Relaxed structures from a DFT study of a free-standing (010) film of 10 cation layers cut from β (C2/m) Ga2O3; indexed on a 12.2 × 3.0 × 5.8 Å cell, with 2 × (O replaced by 2 F) on each face per 69 Å² cell

They can include metastable forms, forms that only their symmetry keeps from distorting, and reference structures, such as a clean host or a free molecule. Many lattices were held, and may come from another functional. Learned potentials proposed many of the starting structures, and made any amorphous part.

A film (8 F, 40 Ga and 56 O atoms), relaxed in r2SCAN+rVV10:
104
Lattice="5.8131 0 0 2.8975 11.8942 0 0 0 30.5" pbc="T T F"
F 5.217 0.197 6.991
F 2.524 0.034 7.201
Ga 4.156 1.002 8.161
O 2.915 5.854 8.345
O 5.851 6 8.342
Ga 4.57 10.805 8.337
O 2.839 2.289 8.425
O 5.937 9.569 8.42
F 2.986 9.857 8.452
F 5.726 2.107 8.651
Ga 3.008 4.114 8.739
Ga 5.776 7.734 8.74
Ga 5.835 4.989 9.849
Ga 2.925 6.869 9.848
O 4.364 11.873 9.819
O 7.145 11.883 9.75
Ga 1.409 1.923 9.889
Ga 7.299 9.968 9.891
O 1.546 3.893 10.011
O 7.232 8 9.99
O 4.294 4.007 10.107
O 4.45 7.897 10.069
Ga 4.374 1.029 11.313
O 6.001 1.867 11.405
O 2.794 2.04 11.421
O 5.911 9.836 11.421
O 2.706 10.01 11.389
Ga 4.332 10.853 11.387
O 5.878 5.936 11.474
O 2.859 5.963 11.487
Ga 3.027 4.046 11.567
Ga 5.678 7.84 11.571
O 4.3 0.052 12.898
Ga 1.365 1.866 12.941
Ga 7.336 10.027 12.94
O 4.411 11.835 12.942
O 1.597 3.863 12.984
Ga 5.829 4.868 12.966
Ga 2.874 7.022 12.985
O 4.47 7.938 13.047
O 7.108 8.031 12.984
O 4.234 3.958 13.051
Ga 4.35 1.07 14.438
O 2.738 9.943 14.449
O 5.963 1.947 14.451
O 2.761 2.052 14.483
Ga 2.992 4.058 14.535
O 5.857 5.902 14.499
O 2.847 5.992 14.521
Ga 5.712 7.833 14.537
O 5.943 9.837 14.487
Ga 4.353 10.814 14.474
O 4.306 0.046 15.979
Ga 1.357 1.886 15.961
O 1.589 3.89 16.012
O 4.197 3.996 16.05
Ga 5.812 4.867 16.025
O 4.506 7.894 16.048
O 7.117 7.999 16.016
Ga 7.347 10.006 15.964
O 4.4 11.849 16
Ga 2.893 7.017 16.061
O 2.778 9.905 17.448
Ga 4.334 1.075 17.514
O 5.93 1.991 17.452
O 2.755 2.084 17.514
O 5.954 9.81 17.515
Ga 4.373 10.816 17.532
Ga 2.984 4.08 17.559
O 5.871 5.888 17.556
O 2.844 6 17.601
Ga 5.722 7.813 17.557
Ga 1.327 1.894 18.927
Ga 7.385 9.994 18.932
O 4.319 0.016 19.012
O 4.423 11.884 19.025
O 1.559 3.889 19.078
O 4.168 4.064 19.11
Ga 5.793 4.907 19.112
O 4.546 7.815 19.093
O 7.153 7.988 19.078
Ga 2.919 6.976 19.185
O 5.911 1.951 20.429
O 2.839 9.955 20.392
O 2.881 2.054 20.509
O 5.904 9.842 20.487
Ga 2.948 4.022 20.608
Ga 5.767 7.872 20.609
Ga 4.38 10.937 20.649
Ga 4.386 0.923 20.651
O 2.794 5.937 20.749
O 5.826 5.927 20.679
Ga 1.424 1.788 21.759
F 4.272 8.056 21.847
Ga 7.366 10.063 21.759
F 4.448 3.912 22.047
O 1.586 3.622 22.08
O 7.197 8.237 22.073
O 1.5 0.054 22.156
Ga 6.033 4.859 22.161
O 7.275 11.803 22.155
Ga 2.701 6.951 22.337
F 6.883 5.983 23.297
F 3.762 6.148 23.509

A film (8 F, 40 Ga and 56 O atoms), relaxed in r2SCAN+rVV10:
104
Lattice="5.8131 0 0 2.8975 11.8942 0 0 0 30.6" pbc="T T F"
F 5.226 0.196 6.98
F 2.532 0.034 7.187
Ga 4.162 1.003 8.147
O 2.924 5.854 8.326
O 5.86 6 8.33
Ga 4.579 10.805 8.324
O 2.845 2.289 8.411
O 5.946 9.569 8.405
F 2.995 9.856 8.439
F 5.733 2.108 8.637
Ga 3.014 4.115 8.725
Ga 5.783 7.734 8.725
O 7.153 11.883 9.736
Ga 5.841 4.989 9.838
Ga 2.933 6.869 9.829
O 4.371 11.873 9.806
Ga 1.415 1.924 9.876
Ga 7.307 9.969 9.877
O 1.552 3.894 9.997
O 7.24 8 9.976
O 4.301 4.007 10.091
O 4.457 7.897 10.055
Ga 4.381 1.029 11.298
O 6.008 1.868 11.391
O 2.801 2.04 11.406
O 5.919 9.837 11.406
O 2.714 10.011 11.375
Ga 4.34 10.853 11.374
O 5.884 5.936 11.463
O 2.866 5.962 11.467
Ga 3.035 4.045 11.552
Ga 5.688 7.841 11.555
O 4.306 0.054 12.883
Ga 1.371 1.865 12.928
Ga 7.344 10.029 12.926
O 4.416 11.835 12.928
O 1.603 3.863 12.969
O 4.241 3.957 13.035
Ga 5.836 4.869 12.957
Ga 2.881 7.025 12.959
O 4.477 7.941 13.029
O 7.115 8.033 12.968
Ga 4.355 1.071 14.423
O 5.969 1.946 14.437
O 2.744 9.944 14.437
O 2.765 2.051 14.468
Ga 2.996 4.057 14.518
O 5.861 5.904 14.489
O 2.852 5.992 14.492
Ga 5.717 7.836 14.52
O 5.949 9.84 14.471
Ga 4.358 10.816 14.461
Ga 1.359 1.886 15.95
O 4.309 0.046 15.965
O 1.591 3.891 15.994
O 4.2 3.996 16.031
Ga 5.814 4.87 16.019
Ga 2.896 7.024 16.023
O 4.509 7.902 16.029
O 7.119 8.003 15.997
Ga 7.35 10.009 15.95
O 4.402 11.849 15.988
O 5.931 1.99 17.44
O 2.776 9.904 17.441
Ga 4.336 1.076 17.501
O 2.755 2.081 17.498
Ga 2.983 4.079 17.538
Ga 5.724 7.816 17.539
O 5.953 9.813 17.5
Ga 4.372 10.817 17.521
O 5.866 5.893 17.551
O 2.842 6.002 17.555
Ga 1.327 1.897 18.921
Ga 7.379 9.999 18.922
O 4.308 0.016 19.001
O 4.401 11.881 19.015
O 1.555 3.9 19.052
O 4.155 4.076 19.087
Ga 5.786 4.91 19.114
Ga 2.919 6.984 19.121
O 4.549 7.82 19.085
O 7.151 7.995 19.054
O 5.889 1.962 20.41
O 2.818 9.936 20.408
O 2.842 2.059 20.476
O 5.866 9.837 20.476
Ga 4.359 0.944 20.633
Ga 2.923 4.044 20.586
Ga 5.782 7.851 20.585
Ga 4.349 10.95 20.645
O 5.865 5.917 20.685
O 2.831 5.977 20.694
Ga 1.398 1.817 21.748
Ga 7.31 10.077 21.748
F 4.332 8.02 21.94
O 1.561 3.661 22.049
F 4.373 3.885 21.954
O 1.468 0.079 22.143
O 7.149 8.233 22.051
O 7.238 11.817 22.133
Ga 5.966 4.836 22.203
Ga 2.742 7.059 22.215
F 5.887 5.864 23.601
F 2.951 6.062 23.62

A film (8 F, 40 Ga and 56 O atoms), relaxed in r2SCAN+rVV10:
104
Lattice="5.8131 0 0 2.8975 11.8942 0 0 0 30.2" pbc="T T F"
F 5.266 0.171 6.983
F 2.557 0.027 7.152
Ga 4.173 0.995 8.12
O 2.926 5.849 8.291
O 5.863 5.998 8.297
Ga 4.572 10.809 8.282
O 2.854 2.283 8.376
O 5.94 9.569 8.373
F 2.999 9.843 8.412
F 5.737 2.111 8.602
Ga 3.019 4.11 8.689
Ga 5.782 7.734 8.69
O 7.156 11.879 9.709
Ga 1.418 1.922 9.842
Ga 5.845 4.987 9.805
Ga 2.933 6.865 9.793
Ga 7.307 9.964 9.844
O 4.372 11.872 9.768
O 7.24 7.996 9.94
O 1.557 3.891 9.961
O 4.459 7.89 10.023
O 4.304 4.005 10.058
Ga 4.384 1.027 11.269
O 2.717 10.006 11.341
Ga 4.342 10.849 11.335
O 6.011 1.866 11.357
O 2.804 2.038 11.374
O 5.888 5.931 11.431
O 2.867 5.96 11.432
O 5.921 9.832 11.372
Ga 3.038 4.044 11.519
Ga 5.691 7.835 11.521
O 4.309 0.05 12.851
Ga 1.376 1.863 12.892
O 1.607 3.861 12.936
Ga 5.839 4.866 12.927
Ga 2.885 7.021 12.926
O 7.118 8.029 12.935
Ga 7.347 10.024 12.891
O 4.421 11.832 12.89
O 4.243 3.956 13.003
O 4.481 7.935 12.996
Ga 4.358 1.07 14.39
O 5.972 1.944 14.4
O 2.769 2.051 14.435
O 5.953 9.835 14.437
O 2.748 9.94 14.4
Ga 4.362 10.813 14.425
Ga 2.998 4.057 14.485
O 5.865 5.9 14.461
O 2.855 5.992 14.461
Ga 5.722 7.831 14.486
O 4.31 0.044 15.929
Ga 1.362 1.884 15.912
Ga 7.355 10.007 15.912
O 1.592 3.892 15.963
O 4.201 3.998 16
Ga 5.815 4.871 15.995
Ga 2.902 7.02 15.996
O 4.516 7.895 15.998
O 7.125 7.998 15.965
O 4.41 11.846 15.95
O 5.928 1.983 17.394
O 2.788 9.907 17.396
Ga 4.33 1.076 17.465
O 2.75 2.083 17.465
Ga 2.982 4.078 17.505
O 5.869 5.887 17.534
O 2.847 6.003 17.534
Ga 5.736 7.812 17.505
O 5.966 9.807 17.467
Ga 4.386 10.812 17.484
Ga 1.311 1.886 18.878
Ga 7.403 10.006 18.879
O 4.293 0.015 18.963
O 1.542 3.891 19.024
O 4.562 7.833 19.05
O 7.173 8 19.025
O 4.425 11.877 18.975
O 4.152 4.058 19.051
Ga 5.776 4.902 19.1
Ga 2.939 6.987 19.1
O 5.858 1.926 20.34
O 2.857 9.967 20.34
O 2.804 2.052 20.468
Ga 2.903 4.007 20.546
Ga 5.811 7.884 20.546
O 5.909 9.839 20.468
Ga 4.325 0.928 20.606
Ga 4.389 10.964 20.615
O 2.854 5.93 20.651
O 5.861 5.961 20.651
Ga 1.318 1.836 21.714
Ga 7.396 10.055 21.714
F 4.42 3.798 21.858
F 4.294 8.093 21.857
O 1.435 3.674 22.023
O 7.279 8.218 22.023
O 1.463 0.097 22.113
O 7.246 11.796 22.105
Ga 5.889 4.983 22.219
Ga 2.825 6.908 22.219
F 4.357 5.946 23.099
F 1.451 5.946 23.217

A film (8 F, 40 Ga and 56 O atoms), relaxed in r2SCAN+rVV10:
104
Lattice="5.8131 0 0 2.8975 11.8942 0 0 0 30.6" pbc="T T F"
F 5.277 0.175 7.002
F 2.561 0.038 7.154
Ga 4.171 1.006 8.123
O 2.92 5.861 8.291
O 5.856 6.012 8.296
Ga 4.564 10.822 8.28
O 2.85 2.294 8.377
O 5.931 9.581 8.374
F 2.994 9.849 8.42
F 5.73 2.128 8.602
Ga 3.014 4.121 8.69
Ga 5.773 7.746 8.693
O 7.148 11.891 9.712
Ga 1.412 1.934 9.842
Ga 5.837 5 9.804
Ga 2.924 6.876 9.794
Ga 7.299 9.977 9.845
O 4.364 11.885 9.767
O 7.231 8.008 9.942
O 1.549 3.902 9.961
O 4.449 7.901 10.024
O 4.297 4.017 10.06
Ga 4.376 1.039 11.272
O 2.706 10.019 11.344
Ga 4.332 10.863 11.335
O 6.003 1.876 11.358
O 2.795 2.049 11.374
O 5.878 5.943 11.43
O 2.857 5.969 11.433
O 5.91 9.845 11.373
Ga 3.028 4.053 11.519
Ga 5.678 7.848 11.524
O 4.299 0.062 12.855
Ga 1.364 1.873 12.895
O 1.595 3.87 12.936
Ga 5.828 4.876 12.924
Ga 2.872 7.033 12.926
O 7.106 8.041 12.936
Ga 7.335 10.037 12.894
O 4.409 11.842 12.893
O 4.233 3.964 13.003
O 4.468 7.947 12.998
Ga 4.348 1.078 14.395
O 5.962 1.953 14.407
O 2.758 2.059 14.438
O 5.941 9.847 14.439
O 2.735 9.952 14.406
Ga 4.35 10.823 14.427
Ga 2.988 4.065 14.486
O 5.853 5.911 14.457
O 2.844 6 14.46
Ga 5.71 7.843 14.489
O 4.301 0.054 15.937
Ga 1.353 1.893 15.92
Ga 7.342 10.017 15.921
O 1.583 3.898 15.963
O 4.192 4.004 16.001
Ga 5.806 4.877 15.987
Ga 2.889 7.032 15.991
O 4.501 7.909 15.999
O 7.112 8.011 15.966
O 4.393 11.855 15.956
O 5.923 1.997 17.41
O 2.767 9.912 17.413
Ga 4.326 1.085 17.473
O 2.745 2.089 17.468
Ga 2.973 4.087 17.508
O 5.857 5.9 17.519
O 2.833 6.011 17.525
Ga 5.715 7.824 17.51
O 5.945 9.82 17.47
Ga 4.363 10.823 17.49
Ga 1.317 1.904 18.892
Ga 7.369 10.007 18.894
O 4.3 0.025 18.974
O 1.545 3.906 19.022
O 7.142 8.003 19.024
O 4.392 11.887 18.985
O 4.146 4.083 19.056
Ga 5.776 4.917 19.082
Ga 2.91 6.993 19.091
O 4.54 7.827 19.056
O 5.881 1.969 20.382
O 2.833 2.066 20.446
O 5.859 9.844 20.447
O 2.81 9.943 20.38
Ga 4.35 0.952 20.606
Ga 2.913 4.051 20.556
Ga 5.774 7.858 20.557
Ga 4.341 10.957 20.616
O 5.856 5.923 20.654
O 2.822 5.984 20.665
Ga 1.39 1.824 21.72
Ga 7.303 10.083 21.721
F 4.363 3.893 21.925
F 4.324 8.026 21.91
O 1.552 3.668 22.02
O 7.141 8.239 22.022
O 1.46 0.086 22.113
O 7.229 11.824 22.106
Ga 5.956 4.842 22.171
Ga 2.734 7.064 22.188
F 5.887 5.872 23.567
F 2.949 6.076 23.598

A film (8 F, 40 Ga and 56 O atoms), relaxed in r2SCAN+rVV10:
104
Lattice="5.8131 0 0 2.8975 11.8942 0 0 0 30.8" pbc="T T F"
F 4.323 0.093 7.023
F 4.34 11.788 7.018
Ga 4.202 1.11 8.424
Ga 4.508 10.781 8.421
O 2.885 5.866 8.491
O 5.826 6.025 8.49
O 2.794 2.283 8.581
O 5.916 9.608 8.581
F 5.794 2.064 8.682
F 2.917 9.824 8.687
Ga 2.956 4.128 8.881
Ga 5.754 7.764 8.881
O 4.298 0.029 9.944
O 4.417 11.862 9.941
Ga 1.431 1.902 10.046
Ga 5.808 5.002 9.988
Ga 2.903 6.89 9.989
Ga 7.281 9.989 10.047
O 1.512 3.887 10.154
O 4.278 3.985 10.22
O 4.433 7.905 10.22
O 7.198 8.004 10.154
Ga 4.381 1.035 11.516
O 6.011 1.869 11.546
O 2.702 10.022 11.547
Ga 4.332 10.856 11.514
O 2.8 2.046 11.578
O 5.86 5.931 11.619
O 2.852 5.96 11.62
O 5.913 9.845 11.579
Ga 3.027 4.048 11.708
Ga 5.685 7.843 11.708
O 4.302 0.053 13.081
Ga 1.371 1.867 13.095
O 1.6 3.864 13.131
Ga 5.832 4.869 13.115
Ga 2.881 7.022 13.116
O 7.113 8.027 13.131
Ga 7.342 10.024 13.095
O 4.411 11.838 13.079
O 4.237 3.955 13.188
O 4.476 7.936 13.188
Ga 4.355 1.075 14.613
O 5.969 1.95 14.604
O 2.765 2.053 14.635
O 5.949 9.838 14.636
O 2.745 9.94 14.604
Ga 4.358 10.816 14.613
Ga 2.996 4.058 14.679
O 5.861 5.9 14.65
O 2.853 5.991 14.652
Ga 5.717 7.833 14.679
O 4.311 0.044 16.145
Ga 1.362 1.886 16.116
Ga 7.352 10.005 16.117
O 4.404 11.847 16.144
O 1.593 3.89 16.16
O 4.203 3.993 16.191
Ga 5.816 4.869 16.181
Ga 2.898 7.022 16.184
O 4.512 7.897 16.192
O 7.121 8 16.16
O 5.935 1.989 17.608
O 2.78 9.902 17.606
Ga 4.34 1.075 17.68
O 2.759 2.08 17.664
Ga 2.988 4.077 17.701
O 5.87 5.889 17.715
O 2.846 6 17.717
Ga 5.728 7.813 17.7
O 5.957 9.81 17.664
Ga 4.376 10.815 17.679
Ga 1.333 1.895 19.087
Ga 7.385 9.995 19.087
O 4.313 0.012 19.175
O 1.56 3.897 19.217
O 4.161 4.074 19.25
O 4.556 7.816 19.249
O 7.157 7.992 19.217
O 4.406 11.878 19.175
Ga 5.792 4.907 19.279
Ga 2.926 6.981 19.284
O 5.894 1.958 20.575
O 2.848 2.056 20.641
O 5.873 9.833 20.64
O 2.824 9.932 20.574
Ga 5.79 7.847 20.749
Ga 4.365 0.941 20.807
Ga 2.929 4.042 20.75
Ga 4.355 10.947 20.806
O 5.872 5.914 20.851
O 2.839 5.975 20.857
Ga 1.404 1.815 21.913
Ga 7.316 10.073 21.913
F 4.379 3.881 22.118
F 4.34 8.015 22.106
O 1.566 3.659 22.214
O 7.155 8.229 22.215
O 1.475 0.076 22.303
O 7.245 11.812 22.304
Ga 5.971 4.834 22.37
Ga 2.749 7.056 22.378
F 5.879 5.857 23.769
F 2.944 6.056 23.782

A film (8 F, 40 Ga and 56 O atoms), relaxed in r2SCAN+rVV10:
104
Lattice="5.8131 0 0 2.8975 11.8942 0 0 0 30.5" pbc="T T F"
F 5.317 0.161 6.975
F 2.584 0.041 7.078
Ga 4.178 1.01 8.064
O 2.913 5.865 8.221
O 5.848 6.023 8.229
Ga 4.546 10.84 8.192
O 2.853 2.298 8.304
O 5.913 9.593 8.307
F 2.989 9.844 8.353
F 5.727 2.142 8.536
Ga 3.014 4.126 8.619
Ga 5.758 7.758 8.625
O 1.459 0.001 9.685
O 4.247 0.002 9.652
Ga 5.837 5.008 9.735
Ga 2.914 6.881 9.724
Ga 1.411 1.943 9.777
Ga 7.289 9.981 9.775
O 1.548 3.909 9.889
O 7.222 8.014 9.87
O 4.297 4.024 9.988
O 4.441 7.903 9.962
Ga 4.374 1.047 11.21
Ga 4.326 10.867 11.249
O 6 1.888 11.291
O 2.793 2.056 11.303
O 5.904 9.848 11.304
O 2.701 10.022 11.27
Ga 3.03 4.059 11.447
O 5.878 5.945 11.365
O 2.854 5.974 11.363
Ga 5.675 7.849 11.458
O 4.301 0.068 12.792
Ga 1.362 1.881 12.83
Ga 7.33 10.039 12.82
O 4.409 11.852 12.802
O 1.599 3.874 12.867
O 4.237 3.964 12.928
Ga 5.831 4.877 12.86
Ga 2.872 7.033 12.858
O 4.471 7.942 12.938
O 7.107 8.041 12.865
Ga 4.35 1.087 14.333
O 5.963 1.966 14.343
O 2.735 9.958 14.325
Ga 4.35 10.825 14.324
O 2.758 2.064 14.369
Ga 2.997 4.06 14.411
O 5.859 5.903 14.399
O 2.852 5.992 14.387
Ga 5.716 7.837 14.429
O 5.939 9.849 14.361
Ga 7.337 10.021 15.837
O 4.398 11.874 15.841
O 4.305 0.065 15.874
Ga 1.349 1.902 15.864
O 1.593 3.892 15.9
O 4.21 3.98 15.926
Ga 5.816 4.875 15.933
Ga 2.9 7.024 15.917
O 4.516 7.897 15.943
O 7.125 8.007 15.883
O 2.763 9.938 17.32
Ga 4.361 10.829 17.347
Ga 4.335 1.077 17.424
O 5.938 1.983 17.378
O 2.754 2.084 17.433
Ga 2.993 4.064 17.418
O 2.856 5.98 17.442
O 5.942 9.841 17.362
O 5.853 5.882 17.474
Ga 5.742 7.817 17.464
Ga 7.346 9.994 18.799
O 4.324 0.037 18.936
Ga 1.314 1.887 18.885
O 1.536 3.885 18.929
O 7.152 8.018 18.874
O 4.411 11.88 18.863
O 4.182 4.027 19.017
Ga 2.905 7.035 18.971
O 4.544 7.855 18.979
Ga 5.784 4.94 19.06
O 5.912 9.843 20.312
O 2.794 9.917 20.267
Ga 4.357 10.8 20.349
O 5.952 1.915 20.439
Ga 2.85 4.085 20.372
O 2.84 2.038 20.513
O 2.884 6.002 20.526
Ga 4.372 0.943 20.587
O 5.936 5.956 20.602
Ga 5.617 7.874 20.631
Ga 7.322 10.06 21.652
F 4.459 11.847 21.84
Ga 1.387 1.952 21.863
O 1.734 3.832 21.851
O 7.158 8.261 21.917
Ga 2.859 7.194 21.991
O 4.408 8.032 22.03
O 7.277 11.784 22.062
Ga 6.356 5.143 22.224
F 4.765 4.784 22.885
F 1.83 6.109 23.202
F 0.858 1.854 23.525
